Relaxed crystal structures

Na3(SeO4)F (P-43m), relaxed in r2SCAN:
{"group": "P-43m", "cell": {"a": 4.997}, "sites": [["Na", "3c", 0, 0.5, 0.5], ["Se", "1a", 0, 0, 0], ["O", "4e", 0.19, 0.19, 0.19], ["F", "1b", 0.5, 0.5, 0.5]]}

Na3SbSe4 (I-43m), relaxed in r2SCAN:
{"group": "I-43m", "cell": {"a": 7.498}, "sites": [["Na", "6b", 0, 0.5, 0.5], ["Sb", "2a", 0, 0, 0], ["Se", "8c", 0.1918, 0.1918, 0.1918]]}

Na3SeF (Pm-3m), relaxed in r2SCAN:
{"group": "Pm-3m", "cell": {"a": 4.478}, "sites": [["Na", "3c", 0, 0.5, 0.5], ["Se", "1a", 0, 0, 0], ["F", "1b", 0.5, 0.5, 0.5]]}

NaSeO2F (Cc), relaxed in r2SCAN:
{"group": "Cc", "cell": {"a": 11.735, "b": 5.575, "c": 6.353, "beta": 134.3}, "sites": [["Na", "4a", 0.284, 0.2382, 0.716], ["Se", "4a", 0.0014, 0.2193, 0.003], ["O", "4a", 0.1856, 0.1203, 0.2435], ["O", "4a", 0.9118, 0.0932, 0.6834], ["F", "4a", 0.0418, 0.5358, 0.9405]]}

Na3SbSeS3 (R3m), relaxed in r2SCAN:
{"group": "R3m", "cell": {"a": 10.076, "c": 6.56}, "sites": [["Na", "9b", 0.1779, 0.8221, 0.333], ["Sb", "3a", 0, 0, 0.0356], ["S", "9b", 0.1256, 0.8744, 0.9104], ["Se", "3a", 0, 0, 0.4168]]}

Na2BaSiSe4 (I-42m), relaxed in r2SCAN:
{"group": "I-42m", "cell": {"a": 7.336, "c": 7.87}, "sites": [["Na", "4c", 0, 0.5, 0], ["Ba", "2b", 0, 0, 0.5], ["Si", "2a", 0, 0, 0], ["Se", "8i", 0.1843, 0.1843, 0.1619]]}

Na3TaSeS3 (R3m), relaxed in r2SCAN:
{"group": "R3m", "cell": {"a": 9.903, "c": 6.711}, "sites": [["Na", "9b", 0.1811, 0.8189, 0.333], ["Ta", "3a", 0, 0, 0.0445], ["S", "9b", 0.1232, 0.8768, 0.9227], ["Se", "3a", 0, 0, 0.4105]]}

Na3(SeO3)F (R3m), relaxed in r2SCAN:
{"group": "R3m", "cell": {"a": 6.977, "c": 8.463}, "sites": [["Na", "9b", 0.1594, 0.8406, 0], ["Se", "3a", 0, 0, 0.6445], ["O", "9b", 0.1267, 0.8733, 0.7293], ["F", "3a", 0, 0, 0.2304]]}

Na3(SeO3)F (R3m), relaxed in r2SCAN:
{"group": "R3m", "cell": {"a": 6.722, "c": 8.083}, "sites": [["Na", "9b", 0.166, 0.834, 0], ["Se", "3a", 0, 0, 0.6378], ["O", "9b", 0.131, 0.869, 0.5428], ["F", "3a", 0, 0, 0.1656]]}

KNa2TaSe4 (I-42m), relaxed in r2SCAN:
{"group": "I-42m", "cell": {"a": 7.554, "c": 8.65}, "sites": [["Na", "4d", 0, 0.5, 0.25], ["K", "2b", 0, 0, 0.5], ["Ta", "2a", 0, 0, 0], ["Se", "8i", 0.1862, 0.1862, 0.1559]]}

NaSeO2F (Cc), relaxed in r2SCAN:
{"group": "Cc", "cell": {"a": 11.792, "b": 5.601, "c": 6.526, "beta": 135.59}, "sites": [["Na", "4a", 0.284, 0.2631, 0.716], ["Se", "4a", 0.9879, 0.2583, 0.9739], ["F", "4a", 0.2034, 0.1052, 0.2539], ["O", "4a", 0.9031, 0.0984, 0.6823], ["O", "4a", 0.0342, 0.5184, 0.9341]]}

NaAlSe2 (I-42d), relaxed in PBEsol:
{"group": "I-42d", "cell": {"a": 6.635, "c": 9.369}, "sites": [["Na", "4a", 0, 0, 0], ["Al", "4b", 0, 0, 0.5], ["Se", "8d", 0.31, 0.25, 0.125]]}

NaAlSe2 (I-42d), relaxed in r2SCAN:
{"group": "I-42d", "cell": {"a": 6.599, "c": 9.612}, "sites": [["Na", "4a", 0, 0, 0], ["Al", "4b", 0, 0, 0.5], ["Se", "8d", 0.3115, 0.25, 0.125]]}

NaGaSe2 (I-42d), relaxed in PBEsol:
{"group": "I-42d", "cell": {"a": 6.654, "c": 9.429}, "sites": [["Na", "4a", 0, 0, 0], ["Ga", "4b", 0, 0, 0.5], ["Se", "8d", 0.308, 0.25, 0.125]]}

NaGaSe2 (I-42d), relaxed in r2SCAN:
{"group": "I-42d", "cell": {"a": 6.633, "c": 9.605}, "sites": [["Na", "4a", 0, 0, 0], ["Ga", "4b", 0, 0, 0.5], ["Se", "8d", 0.3086, 0.25, 0.125]]}

NaInSe2 (I-42d), relaxed in PBEsol:
{"group": "I-42d", "cell": {"a": 6.763, "c": 10.476}, "sites": [["Na", "4a", 0, 0, 0], ["In", "4b", 0, 0, 0.5], ["Se", "8d", 0.2851, 0.25, 0.125]]}
